Relaxed point defects in CoSbS (P213)

Each is one defect in a periodic cell, named by the atoms that it adds and removes. Nearby atoms may have rearranged, and its site needn't be the most stable one. Unless it was free, the lattice is the bulk crystal's, which may come from another functional.

Fe in place of one Co atom (Co15FeS16Sb16, charge +1, atomic moments summing to 2 μB), loosely relaxed in r2SCAN:
48
Lattice="5.8322 -5.8322 -5.8322 5.8322 5.8322 -5.8322 5.8322 -5.8322 5.8322" pbc="T T T"
S 12.415 -0.756 -9.408
Co 8.664 -0.101 -8.651
S 9.47 -2.209 -8.044
S 13.868 -5.109 -6.552
Sb 12.391 -2.173 -6.565
S 8.044 0.714 -6.547
Co 14.664 -3.01 -5.951
Co 8.84 -3.022 -5.947
Co 11.765 -5.731 -5.734
Co 5.934 0.116 -5.735
Fe 5.962 -5.675 -5.63
S 10.949 -3.637 -5.129
Sb 9.484 -0.749 -5.098
S 5.12 2.204 -5.119
Sb 8.029 -3.655 -3.656
Sb 13.844 -3.654 -3.665
Sb 8.025 2.162 -3.658
S 12.388 -6.536 -3.631
S 6.558 -0.711 -3.636
Co 11.58 -8.632 -3.027
Co 5.744 -2.808 -3.032
Co 11.565 -2.805 -3.032
Co 5.742 3.009 -3.014
Co 8.665 -5.935 -2.813
Co 2.833 -0.114 -2.829
Co 8.663 -0.114 -2.815
S 9.468 -8.033 -2.215
Sb 5.095 -5.073 -2.173
Sb 10.936 -5.085 -2.181
S 3.638 -2.208 -2.213
S 9.464 -2.208 -2.213
Sb 5.109 0.734 -2.183
Sb 12.414 -7.982 -0.759
Sb 6.57 -2.169 -0.752
Sb 12.402 -2.219 -0.761
S 8.035 -5.117 -0.716
S 2.244 0.702 -0.746
Co 3.018 -3.019 -0.107
Co 8.845 -3.028 -0.122
Co 5.92 -5.726 0.102
S 10.91 -9.396 0.686
Sb 9.486 -6.565 0.725
S 5.128 -3.625 0.702
Sb 3.67 -0.753 0.741
Sb 9.424 -0.768 0.731
S 6.556 -6.548 2.195
Sb 8.024 -3.663 2.164
Sb 5.099 -5.076 3.601

Fe in place of one Co atom (Co15FeS16Sb16, charge +3, atomic moments summing to 2.1 μB), loosely relaxed in r2SCAN:
48
Lattice="5.8322 -5.8322 -5.8322 5.8322 5.8322 -5.8322 5.8322 -5.8322 5.8322" pbc="T T T"
S 12.39 -0.78 -9.38
S 9.474 -2.223 -8.036
Sb 12.385 -2.176 -6.569
S 8.034 0.701 -6.552
Co 14.66 -3.01 -5.954
Co 8.856 -3.03 -5.946
Co 11.788 -5.729 -5.728
Co 5.948 0.117 -5.741
Fe 6.082 -5.599 -5.598
S 10.929 -3.621 -5.12
Sb 9.495 -0.74 -5.093
Sb 13.825 -3.65 -3.671
Sb 8.021 -3.647 -3.658
S 6.571 -0.7 -3.657
Sb 8.014 2.163 -3.658
S 12.392 -6.531 -3.634
Co 11.567 -8.638 -3.024
Co 5.722 -2.801 -3.033
Co 11.54 -2.788 -3.031
Co 5.717 3.002 -3.014
Co 8.639 -5.943 -2.817
Co 14.475 -5.938 -2.814
Co 8.639 -0.131 -2.811
S 9.473 -8.046 -2.212
Sb 10.921 -5.091 -2.178
S 3.646 -2.222 -2.206
S 9.473 -2.221 -2.205
Sb 5.114 0.722 -2.178
Sb 10.912 0.746 -2.243
Sb 5.073 -5.073 -2.149
Sb 12.423 -7.988 -0.768
Sb 12.422 -2.252 -0.77
Sb 6.583 -2.177 -0.759
S 2.279 0.7 -0.809
S 8.026 -5.121 -0.727
S 8.017 0.711 -0.732
Co 3.042 -3.024 -0.105
Co 8.869 -3.025 -0.128
Co 5.941 -5.718 0.107
S 10.862 -9.368 0.713
Sb 9.491 -6.555 0.721
S 5.126 -3.614 0.711
S 10.944 -3.621 0.716
Sb 9.416 -0.757 0.739
Sb 3.687 -0.762 0.762
Sb 8.022 -3.654 2.15
S 6.571 -6.535 2.184
Co 8.658 -5.953 2.99

Fe in place of one Co atom (Co15FeS16Sb16, atomic moments summing to 1 μB), loosely relaxed in r2SCAN:
48
Lattice="5.8322 -5.8322 -5.8322 5.8322 5.8322 -5.8322 5.8322 -5.8322 5.8322" pbc="T T T"
S 12.382 -0.72 -9.447
Co 8.656 -0.101 -8.641
S 9.466 -2.207 -8.044
Sb 12.396 -2.174 -6.576
S 13.876 -5.117 -6.546
S 8.041 0.716 -6.538
Co 8.842 -3.022 -5.943
Co 14.67 -3.012 -5.947
Fe 5.954 -5.702 -5.709
Co 11.762 -5.73 -5.736
Co 5.929 0.108 -5.736
S 10.955 -3.632 -5.127
Sb 9.484 -0.746 -5.095
Sb 8.028 -3.652 -3.656
Sb 13.849 -3.659 -3.663
Sb 8.021 2.166 -3.662
S 12.388 -6.532 -3.635
S 6.552 -0.712 -3.635
Co 11.575 -8.629 -3.033
Co 5.744 -2.815 -3.027
Co 11.573 -2.814 -3.023
Co 5.741 3.012 -3.022
Co 8.66 -5.933 -2.821
Co 2.835 -0.108 -2.828
Co 8.661 -0.109 -2.817
S 9.462 -8.032 -2.216
Sb 5.1 -5.086 -2.173
Sb 10.935 -5.088 -2.181
S 3.637 -2.208 -2.213
S 9.469 -2.203 -2.206
Sb 5.107 0.739 -2.183
Sb 12.403 -7.992 -0.753
Sb 12.414 -2.196 -0.751
S 8.035 -5.116 -0.716
Sb 6.569 -2.171 -0.747
S 2.227 0.706 -0.732
Co 3.022 -3.021 -0.107
Co 8.84 -3.019 -0.11
Co 5.924 -5.73 0.099
S 10.933 -9.437 0.692
Sb 9.484 -6.571 0.728
S 5.133 -3.629 0.706
S 10.956 -3.633 0.705
Sb 3.662 -0.747 0.736
Sb 9.464 -0.752 0.752
S 6.554 -6.545 2.2
Sb 8.018 -3.661 2.167
Sb 5.104 -5.069 3.627

Fe in place of one Co atom (Co15FeS16Sb16, charge +2, atomic moments summing to 2.9 μB), loosely relaxed in r2SCAN:
48
Lattice="5.8322 -5.8322 -5.8322 5.8322 5.8322 -5.8322 5.8322 -5.8322 5.8322" pbc="T T T"
S 12.386 -0.785 -9.38
Co 8.659 -0.099 -8.647
S 9.467 -2.214 -8.041
S 13.864 -5.107 -6.556
Sb 12.382 -2.172 -6.563
S 8.039 0.712 -6.549
Co 8.848 -3.026 -5.95
Co 14.648 -3.005 -5.953
Co 11.773 -5.733 -5.729
Co 5.933 0.112 -5.74
Fe 6.074 -5.602 -5.599
S 10.944 -3.633 -5.124
Sb 9.485 -0.746 -5.097
Sb 8.029 -3.651 -3.655
Sb 13.834 -3.651 -3.663
Sb 8.019 2.157 -3.655
S 12.388 -6.538 -3.629
S 6.56 -0.714 -3.646
Co 11.577 -8.639 -3.022
Co 5.74 -2.809 -3.035
Co 11.555 -2.797 -3.035
Co 5.728 3 -3.013
Co 8.652 -5.938 -2.816
Co 2.84 -0.116 -2.84
Co 8.655 -0.124 -2.812
Sb 10.919 0.74 -2.25
S 9.465 -8.037 -2.213
Sb 5.084 -5.065 -2.155
Sb 10.929 -5.085 -2.182
S 3.638 -2.209 -2.213
S 9.465 -2.212 -2.215
Sb 5.118 0.724 -2.184
Sb 12.417 -7.984 -0.763
Sb 6.575 -2.169 -0.755
Sb 12.403 -2.236 -0.767
S 2.288 0.713 -0.797
S 8.031 -5.114 -0.721
Co 3.023 -3.021 -0.105
Co 8.855 -3.025 -0.128
Co 5.925 -5.722 0.108
S 10.87 -9.383 0.709
Sb 9.484 -6.562 0.717
S 5.128 -3.62 0.707
S 10.949 -3.628 0.711
Sb 9.41 -0.765 0.737
Sb 3.68 -0.766 0.754
S 6.563 -6.55 2.189
Sb 8.026 -3.661 2.154

Fe in place of one Co atom (Co35FeS36Sb36, charge -1), relaxed in r2SCAN:
108
Lattice="0 -5.8322 -11.6644 -11.6644 0 5.8322 -5.8322 11.6644 0" pbc="T T T"
Sb -3.655 -3.662 -9.492
S -5.123 -0.712 -9.461
Sb -3.664 2.179 -9.492
S -5.12 5.139 -9.472
Co -5.932 -2.818 -8.847
Co -5.932 3.018 -8.844
Co -3.017 -0.098 -8.65
Co -8.853 5.732 -8.65
Co -8.848 -0.096 -8.649
Sb -6.575 -5.096 -8.002
S -8.039 -2.205 -8.039
S -2.206 -2.205 -8.041
Sb -6.571 0.74 -8.007
S -8.04 3.633 -8.043
Sb -6.569 6.568 -8.006
Sb -10.926 -2.179 -6.57
Sb -5.089 -2.178 -6.573
Sb -10.923 3.657 -6.571
Sb -5.089 3.659 -6.576
S -9.467 -5.115 -6.524
S -9.453 0.717 -6.542
S -3.622 0.715 -6.542
S -9.454 6.548 -6.538
Co -8.644 -3.014 -5.932
Co -2.816 -3.014 -5.932
Co -14.483 2.81 -5.934
Co -8.648 2.819 -5.934
Fe -11.552 -5.724 -5.721
Co -11.559 0.103 -5.732
Co -5.732 0.099 -5.734
Co -11.561 5.932 -5.728
Co -5.731 5.931 -5.729
S -12.359 -3.639 -5.116
S -6.54 -3.63 -5.121
Sb -13.839 -0.745 -5.095
Sb -8.009 -0.743 -5.093
Sb -2.174 -0.741 -5.091
S -12.371 2.204 -5.121
S -6.54 2.205 -5.123
Sb -13.843 5.092 -5.096
Sb -8.009 5.094 -5.093
S -6.543 8.036 -5.122
Sb -9.5 -3.664 -3.661
Sb -9.491 2.178 -3.655
Sb -3.658 2.172 -3.655
Sb -9.488 8.011 -3.651
S -10.956 -0.707 -3.632
S -5.128 -0.71 -3.629
S -10.953 5.124 -3.628
S -5.122 5.121 -3.625
Co -11.765 -2.81 -3.013
Co -5.932 -2.817 -3.013
Co -11.763 3.018 -3.015
Co -5.932 3.014 -3.014
Co -5.932 8.842 -3.016
Co -8.849 -0.096 -2.818
Co -3.019 -0.098 -2.823
Co -14.678 5.733 -2.81
Co -8.846 5.733 -2.815
S -8.041 -2.207 -2.208
Sb -12.405 0.74 -2.175
Sb -6.573 0.736 -2.172
S -13.871 3.627 -2.209
S -8.037 3.627 -2.207
Sb -12.405 6.571 -2.172
Sb -6.569 6.573 -2.168
S -8.035 9.462 -2.203
Sb -10.923 -2.179 -0.741
S -9.456 0.714 -0.709
S -3.627 0.71 -0.708
Sb -5.087 3.649 -0.739
Sb -10.924 3.654 -0.739
S -15.289 6.546 -0.705
S -9.455 6.543 -0.709
S -3.622 6.546 -0.706
Sb -10.921 9.49 -0.738
Sb -5.093 9.507 -0.738
Co -14.481 2.817 -0.101
Co -8.651 2.814 -0.097
Co -2.814 2.816 -0.101
Co -14.483 8.648 -0.097
Co -8.656 8.645 -0.097
Co -11.563 0.099 0.095
Co -5.738 0.098 0.101
Co -11.563 5.932 0.1
Co -5.731 5.924 0.101
Sb -8.014 -0.743 0.744
S -12.374 2.204 0.712
S -6.544 2.202 0.713
Sb -13.841 5.089 0.743
Sb -8.01 5.088 0.741
S -12.374 8.036 0.712
S -6.541 8.03 0.71
Sb -7.989 10.924 0.738
S -10.96 -0.71 2.199
Sb -9.498 2.17 2.183
S -10.956 5.124 2.203
Sb -15.327 8.008 2.181
Sb -9.493 8.01 2.176
S -10.957 10.956 2.205
Co -11.769 3.014 2.812
Co -11.767 8.851 2.82
Co -8.849 -0.099 3.02
Co -14.679 5.731 3.019
S -13.866 3.622 3.624
S -13.875 9.459 3.631
Sb -12.403 0.733 3.681
Sb -12.403 6.571 3.661

One Co vacancy (Co23S24Sb24, net moment 1 μB), relaxed in r2SCAN:
71
Lattice="-5.8322 0 -11.6644 -11.6644 -5.8322 -5.8322 -11.6644 5.8322 -5.8322" pbc="T T T"
Co -26.347 -0.119 -20.294
Sb -24.076 0.736 -19.67
Sb -22.612 -2.161 -18.229
S -21.136 0.724 -18.212
Co -20.348 -2.969 -17.602
Co -20.301 2.833 -17.609
Co -23.241 0.114 -17.388
Co -17.385 0.1 -17.408
S -18.315 -3.526 -16.752
Sb -19.666 -0.722 -16.776
S -18.198 2.202 -16.78
Sb -15.345 -3.685 -15.336
S -22.618 -0.694 -15.279
S -16.774 -0.716 -15.29
Sb -21.138 2.188 -15.327
Sb -15.32 2.16 -15.308
S -16.765 5.017 -15.186
Co -17.61 -2.808 -14.678
Co -17.601 2.982 -14.63
Co -20.476 -0.103 -14.504
Co -14.679 -0.113 -14.479
S -19.705 -2.201 -13.864
S -13.887 -2.226 -13.879
S -13.869 3.616 -13.867
Sb -18.224 0.714 -13.828
Sb -12.404 0.734 -13.84
S -21.047 0.714 -12.477
S -15.291 -5.123 -12.361
Sb -16.763 -2.185 -12.397
Sb -10.927 -2.171 -12.406
S -15.293 0.702 -12.37
S -9.465 0.725 -12.374
Sb -16.768 3.648 -12.387
Co -14.482 -3.017 -11.761
Co -14.487 2.814 -11.765
Co -11.556 0.102 -11.563
Co -17.4 0.084 -11.55
Sb -8.003 -0.725 -10.952
S -12.38 2.203 -10.957
S -12.374 -3.616 -10.948
Sb -19.708 -0.727 -10.932
Sb -13.841 -0.739 -10.929
S -18.213 2.192 -10.939
Sb -13.845 5.093 -10.921
Sb -15.322 -3.648 -9.485
S -16.794 -0.714 -9.453
S -10.941 -0.701 -9.459
Sb -15.332 2.172 -9.493
Sb -9.499 2.197 -9.48
Co -17.604 -2.818 -8.843
Co -11.763 -2.813 -8.845
Co -11.78 3.03 -8.833
Co -14.683 -0.096 -8.654
Co -8.826 -0.093 -8.661
S -13.885 3.617 -8.052
Sb -12.43 -5.069 -8.024
S -13.879 -2.195 -8.035
S -8.032 -2.206 -8.037
Sb -12.403 0.74 -8.007
Sb -6.543 0.722 -8.032
S -9.451 0.709 -6.553
Sb -10.919 3.644 -6.559
Sb -10.945 -2.211 -6.547
Co -8.651 -3.029 -5.942
Co -8.657 2.815 -5.928
Co -5.74 0.097 -5.726
Sb -8.013 -0.747 -5.096
S -6.544 2.198 -5.119
S -5.136 -0.714 -3.63
Co -5.943 -2.823 -3.012
Co -3.023 -0.101 -2.812
